Relaxed structures: Fm-3m BaO(100) on Pm-3m PbTiO3(100)

5 cells of BaO(100) on 5 of PbTiO3(100), with [03-1] along [012]; the film is strained by +0.7% and +0.7% in the plane and −0.2% along its normal. The learned potential PET-MAD placed the film on the substrate, for up to three pairs of terminations. DFT then relaxed up to 6 Å on each side of the interface, with the rest of the substrate held and the rest of the film rigid, and the same atoms of each slab alone.

The interface (35 Ba, 110 O, 25 Pb and 25 Ti atoms), relaxed in r2SCAN+rVV10:
195
Lattice="3.9296 7.8592 0 -7.8592 3.9296 0 0 0 50.4" pbc="T T F"
O -2.101 1.958 6.672
Pb -7.421 3.977 6.686
Pb -3.491 3.977 6.686
Pb 0.438 3.977 6.686
O -6.03 5.888 6.672
O -2.101 5.888 6.672
O 1.829 5.888 6.672
Pb -3.491 7.907 6.686
Pb 0.438 7.907 6.686
O -2.101 9.817 6.672
Ti -1.837 1.986 8.546
Ti -5.766 5.916 8.546
Ti -1.837 5.916 8.546
Ti 2.093 5.916 8.546
Ti -1.837 9.846 8.546
O -0.039 1.934 8.593
O -6.017 3.921 8.555
O -2.087 3.921 8.555
O 1.842 3.921 8.555
O -3.969 5.864 8.593
O -0.039 5.864 8.593
O -2.087 7.851 8.555
O 1.842 7.851 8.555
O -3.969 9.793 8.593
O -0.039 9.793 8.593
O -2.051 1.951 10.568
Pb -7.649 3.962 10.601
Pb -3.72 3.962 10.601
Pb 0.21 3.962 10.601
O -5.981 5.88 10.568
O -2.051 5.88 10.568
O 1.879 5.88 10.568
Pb -3.72 7.891 10.601
Pb 0.21 7.891 10.601
O -2.051 9.81 10.568
O -3.93 1.965 12.529
Ti -1.965 1.965 12.529
O 0 1.965 12.529
O -5.894 3.93 12.529
O -1.965 3.93 12.529
O 1.965 3.93 12.529
Ti -5.894 5.894 12.529
O -3.93 5.894 12.529
Ti -1.965 5.894 12.529
O 0 5.894 12.529
Ti 1.965 5.894 12.529
O -1.965 7.859 12.529
O 1.965 7.859 12.529
O -3.93 9.824 12.529
Ti -1.965 9.824 12.529
Pb 0 0 14.494
O -1.965 1.965 14.494
Pb -3.93 3.93 14.494
Pb 0 3.93 14.494
O -5.894 5.894 14.494
O -1.965 5.894 14.494
O 1.965 5.894 14.494
Pb -3.93 7.859 14.494
Pb 0 7.859 14.494
O -1.965 9.824 14.494
O -3.93 1.965 16.459
Ti -1.965 1.965 16.459
O 0 1.965 16.459
O -5.894 3.93 16.459
O -1.965 3.93 16.459
O 1.965 3.93 16.459
Ti -5.894 5.894 16.459
O -3.93 5.894 16.459
Ti -1.965 5.894 16.459
O 0 5.894 16.459
Ti 1.965 5.894 16.459
O -1.965 7.859 16.459
O 1.965 7.859 16.459
O -3.93 9.824 16.459
Ti -1.965 9.824 16.459
Pb 0 0 18.424
O -1.965 1.965 18.424
Pb -3.93 3.93 18.424
Pb 0 3.93 18.424
O -5.894 5.894 18.424
O -1.965 5.894 18.424
O 1.965 5.894 18.424
Pb -3.93 7.859 18.424
Pb 0 7.859 18.424
O -1.965 9.824 18.424
O -5.876 3.953 20.325
Ti -5.938 5.828 20.333
Ti 1.914 5.774 20.319
O -5.878 7.869 20.324
Ti -2.021 9.819 20.331
O 0.041 1.934 20.383
O -3.903 1.968 20.374
Ti -2.056 1.972 20.439
O -1.905 3.95 20.397
Ti -1.995 5.806 20.427
O -3.9 5.962 20.412
O 0.026 5.99 20.358
O -1.923 7.918 20.42
O -3.912 9.878 20.372
O 2.011 7.895 20.451
Pb -0.195 0.102 22.188
Pb -0.089 7.771 22.246
O 1.948 5.899 22.302
O -1.916 9.884 22.337
O -1.879 1.986 22.435
O -5.95 5.884 22.381
O -1.9 6.012 22.387
Pb -3.777 7.552 22.43
Pb -0.297 3.8 22.82
Pb -3.667 3.891 23.027
Ti 2.055 5.732 24.046
Ti -5.932 5.838 24.146
Ti -2.088 9.877 24.083
O -3.936 9.757 24.31
O -4.056 5.987 24.444
O -1.969 8.007 24.428
O -3.885 1.984 24.495
O -5.918 3.911 24.542
O 1.942 3.917 24.458
O 0.133 5.984 24.497
O 2.058 7.675 24.5
O -0.008 1.962 24.586
O -1.916 4.165 24.581
Ti -2.015 1.574 24.767
Ti -1.677 6.117 24.763
O -2.1 1.476 26.603
O -1.669 6.361 26.563
Ba -4.255 7.437 26.766
Ba -7.173 4.612 27.017
Ba -0.933 9.687 27.135
Ba 1.377 6.386 27.18
Ba -1.612 3.929 27.305
O -3.763 9.959 27.421
O 1.056 3.935 27.528
O -4.651 4.207 27.531
O -7.346 4.844 29.949
O 1.328 6.542 29.857
O -0.892 9.421 29.855
Ba 1.094 3.603 29.98
O -1.742 4.047 30.011
Ba -4.505 4.516 29.962
Ba -1.39 6.778 30.004
O -4.014 7.207 30.043
Ba -3.687 9.925 29.953
Ba -2.122 1.306 30.052
O -2.137 1.296 32.721
O 1.006 3.654 32.721
Ba -1.744 4.047 32.721
O -4.495 4.44 32.721
Ba -7.246 4.833 32.721
Ba 1.399 6.405 32.721
O -1.352 6.798 32.721
Ba -4.102 7.191 32.721
Ba -0.959 9.548 32.721
O -3.709 9.941 32.721
Ba -2.137 1.296 35.473
Ba 1.006 3.654 35.473
O -1.744 4.047 35.473
Ba -4.495 4.44 35.473
O -7.246 4.833 35.473
O 1.399 6.405 35.473
Ba -1.352 6.798 35.473
O -4.102 7.191 35.473
O -0.959 9.548 35.473
Ba -3.709 9.941 35.473
O -2.137 1.296 38.224
O 1.006 3.654 38.224
Ba -1.744 4.047 38.224
O -4.495 4.44 38.224
Ba -7.246 4.833 38.224
Ba 1.399 6.405 38.224
O -1.352 6.798 38.224
Ba -4.102 7.191 38.224
Ba -0.959 9.548 38.224
O -3.709 9.941 38.224
Ba -2.135 1.299 40.99
Ba 1.009 3.657 40.99
O -1.757 4.045 41.047
Ba -4.493 4.442 40.99
O -7.258 4.831 41.047
O 1.387 6.403 41.047
Ba -1.349 6.8 40.99
O -4.115 7.189 41.047
O -0.971 9.547 41.047
Ba -3.707 9.944 40.99
O -2.142 1.281 43.572
O 1.002 3.638 43.572
O -4.5 4.424 43.572
O -1.356 6.782 43.572
O -3.714 9.926 43.572
Ba -1.746 4.043 43.703
Ba -7.247 4.829 43.703
Ba 1.398 6.401 43.703
Ba -4.104 7.187 43.703
Ba -0.96 9.545 43.703

The strained slab of Fm-3m BaO(100) alone (35 Ba and 35 O atoms), relaxed in r2SCAN+rVV10:
70
Lattice="3.9296 7.8592 0 -7.8592 3.9296 0 0 0 30.24" pbc="T T F"
Ba -1.754 4.054 6.901
Ba -7.254 4.84 6.9
Ba 1.391 6.411 6.9
Ba -4.111 7.198 6.9
Ba -0.966 9.555 6.9
O -2.168 1.284 7.032
O 0.977 3.641 7.032
O -4.525 4.427 7.032
O -1.381 6.785 7.032
O -3.74 9.928 7.032
O -1.757 4.051 9.532
O -7.258 4.837 9.532
O 1.387 6.409 9.533
O -4.114 7.195 9.533
O -0.97 9.553 9.533
Ba -2.147 1.301 9.61
Ba 0.997 3.659 9.61
Ba -4.504 4.445 9.61
Ba -1.361 6.803 9.61
Ba -3.718 9.946 9.61
O -2.147 1.302 12.373
O 0.997 3.66 12.373
Ba -1.754 4.053 12.373
O -4.505 4.446 12.373
Ba -7.256 4.838 12.373
Ba 1.39 6.41 12.373
O -1.361 6.803 12.373
Ba -4.112 7.196 12.373
Ba -0.968 9.554 12.373
O -3.719 9.947 12.373
Ba -2.147 1.302 15.125
Ba 0.997 3.66 15.125
O -1.754 4.053 15.125
Ba -4.505 4.446 15.125
O -7.256 4.838 15.125
O 1.39 6.41 15.125
Ba -1.361 6.803 15.125
O -4.112 7.196 15.125
O -0.968 9.554 15.125
Ba -3.719 9.947 15.125
O -2.147 1.302 17.877
O 0.997 3.66 17.877
Ba -1.754 4.053 17.877
O -4.505 4.446 17.877
Ba -7.256 4.838 17.877
Ba 1.39 6.41 17.877
O -1.361 6.803 17.877
Ba -4.112 7.196 17.877
Ba -0.968 9.554 17.877
O -3.719 9.947 17.877
Ba -2.145 1.304 20.643
Ba 0.999 3.662 20.643
Ba -4.502 4.448 20.643
Ba -1.359 6.806 20.643
Ba -3.716 9.95 20.643
O -1.766 4.051 20.7
O -7.268 4.837 20.7
O 1.377 6.409 20.7
O -4.124 7.195 20.7
O -0.981 9.552 20.7
O -2.152 1.286 23.225
O 0.992 3.644 23.225
O -4.51 4.43 23.225
O -1.366 6.788 23.225
O -3.724 9.931 23.225
Ba -1.755 4.049 23.355
Ba -7.257 4.835 23.355
Ba 1.388 6.407 23.355
Ba -4.113 7.192 23.355
Ba -0.97 9.55 23.355

The interface (35 Ba, 110 O, 25 Pb and 25 Ti atoms), relaxed in r2SCAN+rVV10:
195
Lattice="3.9296 7.8592 0 -7.8592 3.9296 0 0 0 50.4" pbc="T T F"
O -3.872 2.022 6.67
O 0.057 2.022 6.67
O -5.832 3.98 6.675
O -1.902 3.98 6.675
O -3.872 5.951 6.67
O 0.057 5.951 6.67
O -5.832 7.91 6.675
O -1.902 7.91 6.675
O 2.028 7.91 6.675
O -3.872 9.881 6.67
Ti -2.044 1.895 6.815
Ti -5.974 5.824 6.815
Ti -2.044 5.824 6.815
Ti 1.885 5.824 6.815
Ti -2.044 9.754 6.815
Pb -4.052 3.829 8.506
Pb -0.123 3.828 8.506
Pb -4.052 7.758 8.506
Pb -0.123 7.758 8.506
Pb 3.807 7.758 8.506
O -1.912 2.011 8.639
O -5.841 5.941 8.639
O -1.912 5.941 8.639
O 2.018 5.941 8.639
O -1.912 9.871 8.639
O -3.887 2.012 10.637
O 0.042 2.012 10.637
O -5.838 3.965 10.639
O -1.908 3.965 10.639
O -3.887 5.941 10.637
O 0.043 5.941 10.637
O -5.838 7.894 10.639
O -1.908 7.894 10.639
O 2.021 7.894 10.639
O -3.887 9.871 10.637
Ti -2.035 1.903 10.659
Ti -5.965 5.833 10.659
Ti -2.035 5.833 10.659
Ti 1.895 5.833 10.659
Ti -2.035 9.762 10.659
Pb 0 0 12.58
O -1.965 1.965 12.58
Pb -3.93 3.93 12.58
Pb 0 3.93 12.58
O -5.894 5.894 12.58
O -1.965 5.894 12.58
O 1.965 5.894 12.58
Pb -3.93 7.859 12.58
Pb 0 7.859 12.58
O -1.965 9.824 12.58
O -3.93 1.965 14.545
Ti -1.965 1.965 14.545
O 0 1.965 14.545
O -5.894 3.93 14.545
O -1.965 3.93 14.545
O 1.965 3.93 14.545
Ti -5.894 5.894 14.545
O -3.93 5.894 14.545
Ti -1.965 5.894 14.545
O 0 5.894 14.545
Ti 1.965 5.894 14.545
O -1.965 7.859 14.545
O 1.965 7.859 14.545
O -3.93 9.824 14.545
Ti -1.965 9.824 14.545
Pb 0 0 16.509
O -1.965 1.965 16.509
Pb -3.93 3.93 16.509
Pb 0 3.93 16.509
O -5.894 5.894 16.509
O -1.965 5.894 16.509
O 1.965 5.894 16.509
Pb -3.93 7.859 16.509
Pb 0 7.859 16.509
O -1.965 9.824 16.509
O -3.93 1.965 18.474
Ti -1.965 1.965 18.474
O 0 1.965 18.474
O -5.894 3.93 18.474
O -1.965 3.93 18.474
O 1.965 3.93 18.474
Ti -5.894 5.894 18.474
O -3.93 5.894 18.474
Ti -1.965 5.894 18.474
O 0 5.894 18.474
Ti 1.965 5.894 18.474
O -1.965 7.859 18.474
O 1.965 7.859 18.474
O -3.93 9.824 18.474
Ti -1.965 9.824 18.474
O -1.899 1.907 20.433
Pb -3.978 4.1 20.436
Pb -0.184 4.071 20.412
O -1.953 5.859 20.388
O 2.074 5.91 20.413
Pb 3.776 7.83 20.351
Pb -4.025 7.931 20.383
Pb -0.156 7.853 20.4
O -5.807 5.855 20.458
O -1.951 9.785 20.471
O -1.899 3.895 22.314
O -0.016 5.899 22.267
O -5.708 7.875 22.335
Ti -2.046 2.051 22.363
Ti -6.004 5.996 22.383
O 2.105 7.854 22.444
O 0.036 9.784 22.382
O 0.029 1.937 22.458
O -3.887 5.776 22.513
Ti 1.782 5.954 22.5
O -2.014 7.824 22.482
Ti -1.939 9.715 22.464
O -3.855 9.845 22.549
O -5.888 3.942 22.564
Ti -1.952 5.886 22.669
Pb 3.862 7.785 23.974
Pb -4.213 8.009 24.132
Pb -4.377 4.242 24.259
O 1.96 5.781 24.304
O -1.95 1.997 24.395
O -1.803 5.611 24.423
O -5.817 6.054 24.374
O -1.746 9.807 24.419
Pb -0.331 3.665 24.666
Pb 0.15 8.495 24.761
O -0.429 3.473 27.1
O 0.296 8.912 27.11
Ba -2.474 9.389 27.132
Ba 0.05 6.121 27.206
Ba -5.463 6.817 27.2
Ba -0.795 0.658 27.301
Ba -3.108 3.868 27.351
O -5.907 4.207 27.45
O 2.748 5.918 27.506
O -2.895 6.546 27.512
O -0.832 0.74 29.921
O -3.119 3.748 29.95
O -0.007 6.156 29.898
Ba -0.373 3.424 30.007
Ba -5.901 4.184 30.016
Ba 2.757 5.738 30.003
Ba -2.755 6.61 30.004
O -5.574 6.939 29.97
Ba 0.346 8.895 29.953
O -2.321 9.321 29.993
Ba -0.798 0.666 32.747
O -0.405 3.417 32.747
Ba -3.156 3.81 32.747
O -5.907 4.203 32.747
O 2.738 5.775 32.747
Ba -0.012 6.168 32.747
O -2.763 6.56 32.747
Ba -5.514 6.953 32.747
O 0.381 8.918 32.747
Ba -2.37 9.311 32.747
O -0.798 0.666 35.499
Ba -0.405 3.417 35.499
O -3.156 3.81 35.499
Ba -5.907 4.203 35.499
Ba 2.738 5.775 35.499
O -0.012 6.168 35.499
Ba -2.763 6.56 35.499
O -5.514 6.953 35.499
Ba 0.381 8.918 35.499
O -2.37 9.311 35.499
Ba -0.798 0.666 38.25
O -0.405 3.417 38.25
Ba -3.156 3.81 38.25
O -5.907 4.203 38.25
O 2.738 5.775 38.25
Ba -0.012 6.168 38.25
O -2.763 6.56 38.25
Ba -5.514 6.953 38.25
O 0.381 8.918 38.25
Ba -2.37 9.311 38.25
Ba -0.403 3.42 41.016
Ba -5.904 4.205 41.016
Ba 2.741 5.777 41.016
Ba -2.761 6.563 41.016
Ba 0.383 8.921 41.016
O -0.811 0.664 41.073
O -3.168 3.808 41.073
O -0.025 6.166 41.073
O -5.526 6.952 41.073
O -2.382 9.31 41.073
O -0.41 3.401 43.598
O -5.912 4.187 43.598
O 2.734 5.759 43.598
O -2.768 6.545 43.598
O 0.376 8.903 43.598
Ba -0.8 0.662 43.729
Ba -3.157 3.806 43.729
Ba -0.014 6.164 43.729
Ba -5.515 6.95 43.729
Ba -2.371 9.307 43.729
